Relaxed structures from a DFT study of these cases:
- a Si dangling bond (backed by two Si and one O) with B in place of the Si near the interface of HfO2/SiO2 on Si(001)
- a Si dangling bond (backed by two Si and one O) near the interface of HfO2/SiO2 on Si(001)

They can include metastable forms and reference structures, such as a clean host or a free molecule. Learned potentials proposed many of the starting structures, and made any amorphous part.

A periodic cell (BH3Hf33O130Si121, charge -2), relaxed in r2SCAN:
288
Lattice="10.8885 0 0 0 10.8885 0 1.0762 -0.3654 37.9438" pbc="T T T"
O 2.847 2.723 0.118
O 8.312 8.102 0.174
Si 4.026 3.846 0.303
Si 9.455 9.258 0.279
Si 1.59 1.727 0.43
Si 1.999 7.045 0.394
Si 4.097 9.379 0.448
Si 7.195 6.966 0.511
Si 7.502 1.79 0.593
Si 9.168 3.563 0.632
Si 2.815 0.045 1.631
Si 0.232 8.136 1.558
Si 8.474 0.006 1.728
Si 5.661 2.772 1.668
Si 3.017 5.453 1.734
Si 8.294 5.377 1.812
Si 5.628 8.182 1.763
Si 0.097 2.751 1.867
Si 4.257 1.372 2.997
Si 9.771 6.784 3.018
Si 1.515 9.524 3.017
Si 1.548 4.149 3.092
Si 4.329 6.795 3.149
Si 7.026 9.562 3.071
Si 9.774 1.282 3.211
Si 6.909 4.097 3.176
Si 5.616 0.018 4.398
Si 2.913 2.73 4.392
Si 8.333 2.695 4.438
Si 2.897 8.182 4.395
Si 8.394 8.153 4.385
Si 0.197 5.479 4.46
Si 5.626 5.459 4.549
Si 0.244 10.824 4.507
Si 1.591 1.362 5.806
Si 6.97 1.358 5.795
Si 4.234 4.071 5.82
Si 9.708 4.074 5.791
Si 1.555 6.84 5.799
Si 7.042 6.825 5.821
Si 4.267 9.533 5.779
Si 9.724 9.484 5.813
Si 8.346 -0.016 7.116
Si 5.621 2.719 7.145
Si 11.079 2.713 7.14
Si 2.894 5.461 7.142
Si 5.642 8.179 7.143
Si 2.933 0.006 7.17
Si 8.37 5.433 7.175
Si 11.079 8.15 7.177
Si 9.696 1.342 8.491
Si 4.295 1.371 8.533
Si 1.536 4.107 8.497
Si 6.971 4.072 8.52
Si 4.277 6.797 8.505
Si 9.725 6.792 8.545
Si 1.55 9.524 8.521
Si 7.011 9.534 8.508
Si 2.927 2.777 9.829
Si 5.673 0.009 9.862
Si 11.031 -0.037 9.851
Si 8.33 2.695 9.852
Si 5.611 5.432 9.883
Si 11.075 5.43 9.89
Si 2.935 8.168 9.861
Si 8.349 8.161 9.872
Si 1.545 1.378 11.084
Si 9.665 4.067 11.204
Si 1.565 6.811 11.226
Si 6.972 6.807 11.228
Si 4.342 9.519 11.2
Si 7.004 1.343 11.281
Si 4.252 4.1 11.292
Si 9.689 9.493 11.285
Si 2.945 0.066 12.381
Si 11.062 2.672 12.447
Si 5.631 2.716 12.626
Si 2.894 5.495 12.645
Si 8.335 5.45 12.569
Si 11.08 8.123 12.611
Si 5.661 8.171 12.621
Si 8.309 -0.068 12.675
Si 1.647 9.598 13.741
Si 1.384 4.136 13.835
Si 4.223 1.323 13.907
Si 9.771 1.299 13.89
Si 6.962 4.113 13.987
Si 9.798 6.686 14.008
Si 4.228 6.921 14.04
Si 7 9.453 14.146
B 10.599 4.931 14.683
Si 2.566 2.545 15.048
Si 8.68 2.947 15.092
Si 0.544 0.189 15.152
Si 3.274 8.784 15.2
Si 5.078 10.408 15.201
Si 5.835 5.766 15.286
Si 8.259 7.796 15.439
O 9.815 4.119 15.467
O 1.535 1.405 15.626
O 7.058 6.74 15.773
O 3.106 3.294 16.399
O 8.208 2.223 16.485
H 5.355 -0.047 16.604
O 11.194 10.265 16.572
O 5.11 5.408 16.712
O 2.491 8.661 16.685
O 8.904 8.094 16.947
Si 1.294 9.384 17.524
Si 2.63 3.379 17.934
O 6.508 3.571 17.897
O 10.126 5.938 17.915
Si 7.898 2.747 17.975
O 1.114 3.997 18.047
Si 5.332 4.66 18.108
Si 9.813 7.513 18.16
O 11.23 8.284 18.238
O 9.265 3.514 18.445
O 2.703 1.91 18.583
O 3.855 4.207 18.636
Si 10.55 4.524 18.595
O 1.981 10.274 18.698
O 7.514 1.532 18.954
O 5.955 5.587 19.291
Si 2.089 0.771 19.526
O 9.035 7.704 19.613
O 0.587 1.295 19.895
O 6.689 10.1 19.965
Si 7.559 0.572 20.238
O 10.735 4.767 20.181
O 9.149 0.263 20.443
Si 6.401 5.195 20.798
O 2.946 0.597 20.884
Si 10.408 1.047 21.053
O 7.849 4.544 21.072
Si 9.223 7.987 21.201
Hf 6.021 8.813 21.284
O 5.304 4.163 21.442
O 6.394 6.664 21.51
O 7.097 1.236 21.629
O 10.389 8.955 21.571
O 3.277 5.767 21.672
Hf 9.747 4.484 21.799
O 10.049 2.435 21.892
O 4.169 8.243 21.874
O 7.879 8.57 22.022
O 9.347 6.588 22.078
O 1.571 7.705 22.147
O 2.863 3.159 22.172
Si 3.91 4.373 22.2
O 11.048 0.289 22.339
Si 3.037 7.198 22.369
O 5.449 10.266 22.562
Hf 3.161 1.053 22.8
O 11.304 4.824 23.138
Hf 0.708 9.244 23.114
Hf 7.594 6.644 23.322
O 2.599 9.966 23.277
Hf 6.61 0.862 23.521
O 4.939 1.969 23.557
O 1.59 1.83 23.734
O 6.478 5.022 23.826
O 3.861 4.603 23.86
O 8.869 4.878 23.946
Hf 10.443 1.555 23.957
O 8.422 2 23.998
O 3.364 7.219 24.043
O 5.898 7.626 24.04
Hf 4.457 9.213 24.118
Hf 1.858 3.839 24.177
Hf 10.437 6.046 24.725
O 11.47 7.844 24.651
O 10.65 10.618 24.736
O 8.736 7.468 24.779
O 6.218 10.165 24.895
O 3.719 0.358 25.039
Hf 7.508 3.619 25.012
Hf 5.052 5.944 24.991
O 11.002 3.091 25.26
O 6.59 1.693 25.536
O 1.387 5.5 25.458
Hf 4.536 2.218 25.684
O 2.709 3.036 25.916
O 5.595 4.036 25.948
Hf 2.161 7.336 26.011
O 3.723 8.785 26.023
O 6.704 6.3 26.328
O 3.763 6.043 26.512
O 8.603 9.794 26.518
O 9.802 6.019 26.603
Hf 6.798 -0.221 26.758
Hf 8.303 7.616 26.777
Hf 10.522 10.436 26.789
O 1.461 0.794 26.859
O 8.003 3.779 26.904
O 1.285 9.138 26.866
Hf 3.036 10.496 26.891
O 9.93 1.471 27.036
Hf 0.944 2.732 27.158
O 4.719 0.915 27.343
O 6.516 8.828 27.565
Hf 6.513 4.937 27.89
O 9.979 7.972 28.013
O 1.944 6.921 28.069
O 7.275 1.155 28.192
O 10.392 3.935 28.204
O 2.235 3.816 28.327
Hf 8.878 2.514 28.375
O 4.895 3.728 28.491
Hf 3.39 5.488 28.5
O 8.032 6.192 28.547
Hf 9.963 5.877 28.742
O 5.229 6.422 28.849
O 2.773 9.739 28.866
O 10.624 10.354 28.877
Hf 0.84 8.532 28.976
Hf 5.593 1.905 29.183
O 0.923 1.889 29.355
O 7.299 3.49 29.4
Hf 5.768 8.355 29.388
O 5.411 10.511 29.657
O 3.724 1.529 29.883
O 11.066 6.959 30.112
Hf 2.357 2.994 30.203
O 9.277 1.898 30.272
O 2.896 5.141 30.386
O 7.378 8.223 30.377
Hf 3.606 10.386 30.518
Hf 10.899 0.509 30.586
O 9.538 4.678 30.748
O 4.407 8.498 30.894
O 0.92 9.38 30.89
O 5.849 2.522 31.235
Hf 7.924 3.261 31.392
O 1.946 0.875 31.602
O 1.055 3.703 31.662
Si 7.71 8.42 31.945
Si 10.575 4.517 31.968
O 3.506 3.402 32.067
O 7.07 4.945 32.078
Hf 11.164 7.887 32.148
O 9.172 7.857 32.2
O 9.88 0.113 32.279
O 2.393 7.231 32.262
O 7.464 9.968 32.319
Si 4.834 2.616 32.514
Hf 2.513 5.201 32.467
O 7.807 1.723 32.623
O 11.236 5.832 32.623
O 3.204 9.854 32.702
O 6.504 7.606 32.765
Si 8.408 0.266 32.929
O 4.257 1.131 32.873
O 4.724 5.962 32.944
Si 2.743 0.492 32.994
Hf 4.051 7.971 32.965
O 9.76 3.608 33.075
Si 6.374 5.952 33.1
O 5.435 3.325 33.854
O 11.178 8.735 33.937
O 1.917 0.793 34.311
O 2.443 5.216 34.425
O 8.26 0.084 34.55
O 7.179 5.844 34.513
Si 9.977 3.45 34.742
O 3.41 7.631 34.817
O 11.504 2.893 35.072
O 9.245 7.473 35.239
O 3.478 2.545 35.32
O 8.778 2.521 35.255
O 9.629 4.925 35.288
Si 5.106 2.805 35.388
Si 10.741 8.148 35.374
O 6.192 1.575 35.515
Si 1.949 1.96 35.455
Si 8.473 6.068 35.491
Si 2.438 6.466 35.454
Si 7.806 1.252 35.577
O 11.813 6.986 35.712
O 5.43 3.805 36.631
O 10.798 9.22 36.617
O 1.858 1.263 36.909
O 2.856 5.9 36.914
O 7.847 5.997 36.982
O 8.148 0.79 37.07
H 10.714 3.613 37.235
H 5.823 9.588 37.179
O 4.094 7.881 37.889

A periodic cell (BH3Hf33O130Si121, charge -1, net moment 1 μB), relaxed in r2SCAN:
288
Lattice="10.8885 0 0 0 10.8885 0 1.0762 -0.3654 37.9438" pbc="T T T"
O 2.846 2.724 0.121
O 8.31 8.104 0.174
Si 4.026 3.846 0.297
Si 9.454 9.259 0.273
Si 1.587 1.728 0.425
Si 1.996 7.042 0.387
Si 4.093 9.379 0.435
Si 7.194 6.966 0.503
Si 7.502 1.791 0.582
Si 9.169 3.568 0.618
Si 2.813 0.044 1.624
Si 0.231 8.136 1.553
Si 8.472 0.008 1.723
Si 5.661 2.77 1.663
Si 3.016 5.453 1.729
Si 8.294 5.378 1.805
Si 5.624 8.184 1.753
Si 0.093 2.755 1.861
Si 4.256 1.371 2.991
Si 9.77 6.785 3.013
Si 1.515 9.524 3.011
Si 1.546 4.15 3.087
Si 4.329 6.795 3.141
Si 7.022 9.563 3.063
Si 9.772 1.285 3.204
Si 6.911 4.096 3.17
Si 5.614 0.018 4.396
Si 2.912 2.73 4.39
Si 8.333 2.696 4.443
Si 2.897 8.181 4.395
Si 8.39 8.155 4.383
Si 0.196 5.48 4.458
Si 5.627 5.458 4.545
Si 0.241 10.826 4.504
Si 1.589 1.362 5.803
Si 6.967 1.357 5.794
Si 4.233 4.073 5.817
Si 9.709 4.077 5.792
Si 1.553 6.84 5.798
Si 7.04 6.826 5.819
Si 4.266 9.534 5.779
Si 9.721 9.487 5.81
Si 8.344 -0.015 7.121
Si 5.619 2.721 7.148
Si 11.079 2.714 7.144
Si 2.893 5.462 7.145
Si 5.641 8.179 7.147
Si 2.931 0.007 7.172
Si 8.368 5.436 7.178
Si 11.077 8.152 7.178
Si 9.695 1.343 8.495
Si 4.293 1.372 8.534
Si 1.535 4.108 8.5
Si 6.969 4.074 8.522
Si 4.276 6.798 8.508
Si 9.724 6.794 8.547
Si 1.548 9.525 8.522
Si 7.009 9.535 8.512
Si 2.927 2.778 9.836
Si 5.671 0.011 9.867
Si 11.03 -0.035 9.858
Si 8.328 2.697 9.859
Si 5.611 5.434 9.889
Si 11.075 5.433 9.895
Si 2.932 8.17 9.867
Si 8.348 8.163 9.878
Si 1.543 1.381 11.09
Si 9.665 4.07 11.209
Si 1.563 6.813 11.232
Si 6.972 6.809 11.234
Si 4.339 9.522 11.204
Si 7.002 1.345 11.287
Si 4.252 4.102 11.298
Si 9.687 9.495 11.291
Si 2.944 0.07 12.39
Si 11.061 2.675 12.455
Si 5.63 2.717 12.635
Si 8.335 5.454 12.579
Si 11.079 8.126 12.62
Si 5.66 8.175 12.628
Si 8.307 -0.064 12.683
Si 2.892 5.498 12.652
Si 1.645 9.601 13.748
Si 1.385 4.139 13.844
Si 4.223 1.325 13.916
Si 9.769 1.302 13.898
Si 6.961 4.116 13.993
Si 9.797 6.692 14.018
Si 4.228 6.922 14.045
Si 6.998 9.458 14.153
B 10.601 4.937 14.695
Si 2.566 2.547 15.058
Si 8.679 2.951 15.101
Si 0.543 0.193 15.159
Si 3.272 8.783 15.208
Si 5.077 10.41 15.215
Si 5.834 5.769 15.293
Si 8.255 7.802 15.448
O 9.814 4.123 15.472
O 1.535 1.406 15.635
O 7.055 6.744 15.78
O 3.106 3.301 16.405
O 8.205 2.229 16.493
H 5.352 -0.046 16.619
O 11.189 10.264 16.574
O 5.107 5.408 16.716
O 2.485 8.657 16.689
O 8.898 8.103 16.954
Si 1.289 9.383 17.526
Si 2.626 3.389 17.939
O 6.5 3.57 17.909
O 10.119 5.946 17.917
Si 7.895 2.754 17.983
O 1.109 4.004 18.046
Si 5.328 4.664 18.113
Si 9.807 7.52 18.165
O 11.225 8.289 18.248
O 9.26 3.523 18.453
O 2.699 1.919 18.588
O 3.85 4.217 18.644
Si 10.547 4.532 18.595
O 1.98 10.277 18.694
O 7.518 1.537 18.961
O 5.955 5.596 19.291
Si 2.079 0.775 19.518
O 9.03 7.711 19.62
O 0.576 1.296 19.887
O 6.683 10.109 19.976
Si 7.552 0.583 20.246
O 10.737 4.776 20.181
O 9.139 0.268 20.469
Si 6.4 5.203 20.797
O 2.936 0.597 20.878
Si 10.408 1.052 21.055
O 7.849 4.556 21.078
Si 9.221 7.996 21.206
Hf 6.021 8.819 21.289
O 5.303 4.169 21.439
O 6.391 6.673 21.51
O 7.078 1.251 21.635
O 10.383 8.966 21.58
O 3.274 5.776 21.661
Hf 9.748 4.491 21.794
O 10.052 2.44 21.897
O 4.172 8.251 21.892
O 7.875 8.578 22.03
O 9.349 6.596 22.083
O 1.571 7.715 22.146
O 2.862 3.164 22.167
Si 3.906 4.381 22.189
O 11.065 0.3 22.337
Si 3.034 7.202 22.368
O 5.428 10.284 22.567
Hf 3.152 1.053 22.782
O 11.307 4.831 23.137
Hf 0.708 9.25 23.116
Hf 7.596 6.645 23.32
O 2.602 9.972 23.287
Hf 6.592 0.871 23.521
O 4.912 1.97 23.576
O 1.601 1.835 23.735
O 3.855 4.616 23.849
O 6.483 5.021 23.822
O 8.873 4.878 23.947
Hf 10.447 1.56 23.953
O 8.421 1.995 24.001
O 3.361 7.221 24.044
O 5.898 7.626 24.046
Hf 4.46 9.206 24.115
Hf 1.859 3.848 24.17
Hf 10.438 6.049 24.723
O 11.473 7.846 24.653
O 10.647 10.622 24.732
O 8.736 7.465 24.782
O 6.23 10.168 24.887
Hf 7.519 3.623 25.01
Hf 5.054 5.939 24.986
O 3.725 0.355 25.058
O 11.009 3.091 25.257
O 6.592 1.69 25.538
O 1.389 5.499 25.459
Hf 4.553 2.212 25.716
O 2.728 3.028 25.897
O 5.6 4.027 25.932
Hf 2.168 7.334 26.005
O 3.727 8.789 26.021
O 6.708 6.289 26.328
O 3.768 6.038 26.506
O 8.614 9.783 26.518
O 9.801 6.012 26.602
Hf 6.832 -0.226 26.75
O 1.467 0.79 26.848
Hf 8.309 7.599 26.778
Hf 10.534 10.436 26.786
O 8.006 3.772 26.906
O 1.292 9.135 26.865
Hf 3.033 10.488 26.9
O 9.933 1.468 27.034
Hf 0.948 2.729 27.156
O 4.702 0.906 27.349
O 6.5 8.84 27.557
Hf 6.519 4.929 27.893
O 9.983 7.959 28.017
O 1.955 6.919 28.066
O 7.273 1.15 28.188
O 10.398 3.929 28.199
O 2.248 3.805 28.316
Hf 8.885 2.51 28.38
O 4.913 3.686 28.457
Hf 3.388 5.485 28.494
O 8.034 6.186 28.547
Hf 9.966 5.869 28.749
O 5.232 6.407 28.846
O 2.783 9.736 28.866
O 10.63 10.348 28.87
Hf 0.843 8.525 28.977
Hf 5.604 1.893 29.208
O 0.928 1.883 29.345
O 7.307 3.483 29.405
Hf 5.766 8.349 29.388
O 5.416 10.51 29.667
O 3.729 1.525 29.89
O 11.078 6.949 30.108
Hf 2.359 2.987 30.202
O 9.285 1.893 30.271
O 2.907 5.128 30.377
O 7.379 8.217 30.367
Hf 3.609 10.382 30.525
Hf 10.904 0.503 30.585
O 9.543 4.678 30.739
O 4.408 8.491 30.889
O 0.924 9.374 30.885
O 5.852 2.518 31.239
Hf 7.933 3.259 31.4
O 1.945 0.871 31.601
O 1.057 3.701 31.655
Si 7.713 8.412 31.937
Si 10.578 4.517 31.962
O 3.506 3.395 32.066
O 7.071 4.94 32.075
Hf 11.168 7.884 32.149
O 9.175 7.849 32.187
O 9.883 0.103 32.273
O 2.397 7.226 32.257
O 7.468 9.96 32.31
Si 4.832 2.611 32.517
Hf 2.518 5.197 32.466
O 7.811 1.714 32.617
O 11.238 5.829 32.621
O 3.204 9.849 32.697
O 6.504 7.599 32.756
Si 8.411 0.256 32.924
O 4.257 1.124 32.871
O 4.724 5.957 32.939
Si 2.741 0.488 32.994
Hf 4.054 7.965 32.967
O 9.756 3.606 33.063
Si 6.374 5.947 33.096
O 5.436 3.322 33.852
O 11.179 8.732 33.933
O 1.916 0.787 34.311
O 2.442 5.211 34.421
O 8.26 0.076 34.544
O 7.178 5.842 34.508
Si 9.975 3.446 34.733
O 3.41 7.625 34.814
O 11.501 2.889 35.062
O 8.775 2.517 35.244
O 9.245 7.471 35.234
O 3.478 2.541 35.316
O 9.628 4.922 35.277
Si 1.947 1.959 35.45
Si 5.106 2.8 35.386
Si 10.74 8.145 35.37
O 6.191 1.569 35.512
Si 8.473 6.065 35.484
Si 2.436 6.46 35.45
Si 7.805 1.247 35.567
O 11.812 6.982 35.708
O 5.431 3.801 36.627
O 10.798 9.219 36.612
O 1.853 1.266 36.906
O 2.854 5.894 36.91
O 7.85 5.994 36.977
O 8.151 0.789 37.062
H 10.717 3.617 37.223
H 5.818 9.587 37.165
O 4.089 7.879 37.884

A periodic cell (BH3Hf33O130Si121, charge +1, net moment 1 μB), relaxed in r2SCAN:
288
Lattice="10.8885 0 0 0 10.8885 0 1.0762 -0.3654 37.9438" pbc="T T T"
O 2.845 2.729 0.16
O 8.31 8.11 0.212
Si 9.458 9.26 0.241
Si 4.029 3.848 0.268
Si 2 7.036 0.348
Si 1.581 1.729 0.4
Si 4.099 9.384 0.402
Si 7.508 1.79 0.542
Si 7.195 6.961 0.475
Si 9.178 3.574 0.587
Si 0.237 8.134 1.536
Si 2.818 0.046 1.607
Si 5.669 2.769 1.646
Si 8.476 0.013 1.705
Si 3.019 5.455 1.715
Si 5.625 8.187 1.734
Si 0.089 2.757 1.849
Si 8.301 5.374 1.79
Si 4.261 1.371 2.966
Si 9.775 6.784 2.987
Si 1.519 9.523 2.987
Si 7.026 9.565 3.034
Si 6.916 4.095 3.149
Si 1.55 4.151 3.061
Si 4.33 6.799 3.116
Si 9.77 1.288 3.185
Si 5.618 0.018 4.383
Si 2.916 2.729 4.377
Si 8.335 2.698 4.442
Si 0.199 5.479 4.446
Si 2.899 8.183 4.387
Si 8.392 8.156 4.368
Si 5.629 5.457 4.529
Si 0.242 10.826 4.49
Si 1.588 1.362 5.784
Si 6.966 1.354 5.781
Si 4.236 4.074 5.799
Si 9.714 4.08 5.779
Si 1.554 6.839 5.782
Si 7.041 6.825 5.799
Si 4.27 9.536 5.761
Si 9.721 9.488 5.792
Si 8.345 -0.016 7.12
Si 5.619 2.722 7.146
Si 11.082 2.712 7.142
Si 2.894 5.461 7.143
Si 5.644 8.178 7.144
Si 2.932 0.008 7.167
Si 8.368 5.438 7.174
Si 11.078 8.153 7.174
Si 9.696 1.342 8.487
Si 4.293 1.372 8.525
Si 1.537 4.106 8.494
Si 6.97 4.074 8.514
Si 4.277 6.8 8.501
Si 9.725 6.795 8.538
Si 1.551 9.525 8.513
Si 7.009 9.534 8.506
Si 2.929 2.777 9.846
Si 5.67 0.013 9.875
Si 11.032 -0.034 9.867
Si 8.326 2.692 9.866
Si 5.615 5.434 9.897
Si 11.076 5.433 9.901
Si 2.93 8.168 9.874
Si 8.35 8.161 9.887
Si 1.544 1.382 11.095
Si 9.663 4.067 11.207
Si 1.563 6.811 11.235
Si 6.975 6.808 11.238
Si 4.337 9.523 11.206
Si 7 1.343 11.292
Si 4.256 4.1 11.303
Si 9.689 9.495 11.294
Si 2.941 0.07 12.419
Si 11.059 2.672 12.48
Si 8.327 5.446 12.604
Si 11.082 8.122 12.634
Si 8.304 -0.067 12.697
Si 5.631 2.714 12.656
Si 2.894 5.502 12.666
Si 5.666 8.175 12.652
Si 1.644 9.593 13.763
Si 4.229 1.32 13.939
Si 9.769 1.29 13.909
Si 1.4 4.133 13.856
Si 6.952 4.111 14.017
Si 9.789 6.699 14.027
Si 4.227 6.921 14.057
Si 6.999 9.459 14.172
B 10.605 4.936 14.719
Si 2.568 2.544 15.098
Si 8.666 2.927 15.134
Si 0.538 0.179 15.192
Si 3.266 8.779 15.243
Si 5.823 5.766 15.332
Si 5.083 10.412 15.256
O 9.81 4.11 15.442
Si 8.257 7.799 15.488
O 1.53 1.399 15.632
O 7.053 6.742 15.775
O 3.102 3.306 16.423
O 8.212 2.202 16.511
O 11.19 10.242 16.584
H 5.361 -0.044 16.655
O 5.08 5.428 16.734
O 2.48 8.65 16.701
O 8.909 8.101 16.965
Si 1.288 9.373 17.565
O 6.5 3.585 17.84
O 10.117 5.936 17.899
Si 7.883 2.755 18.005
Si 2.62 3.387 17.972
O 1.104 4.002 18.042
Si 5.329 4.663 18.133
Si 9.808 7.502 18.195
O 11.228 8.271 18.257
O 9.257 3.524 18.435
O 2.698 1.907 18.582
Si 10.543 4.531 18.614
O 3.852 4.212 18.654
O 1.989 10.28 18.697
O 7.469 1.557 18.976
O 5.976 5.584 19.29
Si 2.086 0.774 19.544
O 9.018 7.697 19.622
O 0.582 1.294 19.889
O 6.677 10.107 19.97
O 10.734 4.785 20.185
Si 7.544 0.578 20.254
O 9.14 0.283 20.419
Si 6.412 5.205 20.811
O 2.95 0.589 20.886
Si 10.399 1.052 21.051
O 7.858 4.546 21.063
Si 9.221 7.998 21.213
Hf 6.02 8.828 21.307
O 5.309 4.171 21.434
O 6.407 6.68 21.503
O 10.399 8.964 21.54
O 7.092 1.237 21.647
O 3.278 5.771 21.653
Hf 9.746 4.489 21.816
O 10.048 2.443 21.885
O 4.171 8.246 21.868
O 7.884 8.592 22.034
O 9.348 6.599 22.082
O 1.572 7.709 22.134
O 2.874 3.155 22.163
Si 3.911 4.379 22.189
O 11.037 0.291 22.333
Si 3.036 7.199 22.358
O 5.412 10.296 22.572
Hf 3.168 1.05 22.801
O 11.315 4.831 23.131
Hf 0.708 9.243 23.105
Hf 7.6 6.656 23.329
O 2.595 9.967 23.282
Hf 6.596 0.867 23.538
O 4.923 1.979 23.586
O 1.599 1.828 23.723
O 3.857 4.617 23.845
O 6.489 5.028 23.813
O 8.879 4.876 23.935
Hf 10.447 1.553 23.955
O 8.423 1.997 23.999
O 3.365 7.223 24.034
O 5.899 7.634 24.032
Hf 4.453 9.207 24.119
Hf 1.863 3.843 24.167
O 11.477 7.84 24.642
Hf 10.444 6.044 24.725
O 10.649 10.615 24.727
O 8.746 7.466 24.783
O 6.23 10.163 24.889
O 3.726 0.355 25.045
Hf 7.521 3.623 25.006
Hf 5.056 5.941 24.978
O 11.012 3.091 25.25
O 6.599 1.686 25.546
O 1.394 5.494 25.457
Hf 4.559 2.216 25.723
O 2.73 3.023 25.89
O 5.604 4.028 25.922
Hf 2.168 7.331 25.998
O 3.728 8.787 26.019
O 6.712 6.285 26.318
O 3.772 6.038 26.499
O 8.615 9.778 26.516
O 9.803 6.004 26.6
Hf 6.831 -0.237 26.754
O 1.466 0.788 26.842
Hf 8.31 7.597 26.779
Hf 10.533 10.432 26.778
O 8.008 3.767 26.901
O 1.29 9.129 26.857
Hf 3.03 10.486 26.893
O 9.934 1.465 27.022
Hf 0.947 2.727 27.146
O 4.702 0.896 27.346
O 6.508 8.823 27.553
Hf 6.518 4.923 27.884
O 9.983 7.951 28.015
O 1.95 6.91 28.059
O 7.276 1.138 28.189
O 10.399 3.921 28.199
O 2.25 3.796 28.311
Hf 8.885 2.502 28.37
O 4.914 3.669 28.439
Hf 3.385 5.48 28.48
O 8.034 6.177 28.542
Hf 9.965 5.862 28.741
O 5.23 6.393 28.841
O 2.781 9.725 28.854
O 10.629 10.342 28.864
Hf 0.844 8.52 28.965
Hf 5.604 1.884 29.196
O 0.929 1.874 29.343
O 7.304 3.475 29.398
Hf 5.771 8.334 29.38
O 5.412 10.488 29.653
O 3.734 1.512 29.893
O 11.076 6.946 30.11
Hf 2.362 2.976 30.191
O 9.282 1.885 30.268
O 2.91 5.122 30.371
O 7.384 8.206 30.364
Hf 3.607 10.367 30.509
Hf 10.903 0.497 30.574
O 9.54 4.668 30.739
O 4.409 8.475 30.886
O 0.933 9.369 30.876
O 5.858 2.502 31.235
Hf 7.933 3.248 31.383
O 1.948 0.865 31.601
O 1.062 3.697 31.648
Si 7.713 8.41 31.931
Si 10.582 4.51 31.953
O 3.509 3.389 32.062
O 7.077 4.929 32.074
Hf 11.166 7.874 32.121
O 9.175 7.851 32.2
O 9.886 0.093 32.269
O 2.397 7.22 32.254
O 7.462 9.958 32.304
Hf 2.519 5.192 32.443
Si 4.834 2.603 32.504
O 7.818 1.716 32.631
O 11.238 5.822 32.618
O 3.214 9.843 32.696
O 6.505 7.594 32.753
Si 8.413 0.25 32.909
O 4.259 1.127 32.894
O 4.725 5.949 32.937
Hf 4.059 7.96 32.944
Si 2.747 0.48 32.986
O 9.769 3.597 33.064
Si 6.375 5.942 33.082
O 5.438 3.32 33.844
O 11.199 8.716 33.925
O 1.923 0.78 34.31
O 2.434 5.196 34.413
O 8.266 0.065 34.538
O 7.18 5.836 34.503
Si 9.981 3.44 34.718
O 3.418 7.618 34.814
O 11.504 2.886 35.077
O 9.255 7.463 35.249
O 3.484 2.535 35.343
O 8.79 2.512 35.262
O 9.634 4.911 35.285
Si 10.755 8.131 35.347
Si 1.95 1.957 35.43
Si 5.109 2.794 35.362
Si 2.442 6.453 35.422
Si 7.811 1.242 35.541
O 6.197 1.571 35.521
Si 8.48 6.056 35.458
O 11.826 6.983 35.739
O 5.431 3.796 36.619
O 10.796 9.215 36.6
O 1.85 1.267 36.903
O 2.868 5.878 36.894
O 8.148 0.775 37.049
O 7.857 5.988 36.966
H 5.823 9.592 37.138
H 10.756 3.643 37.213
O 4.09 7.883 37.887
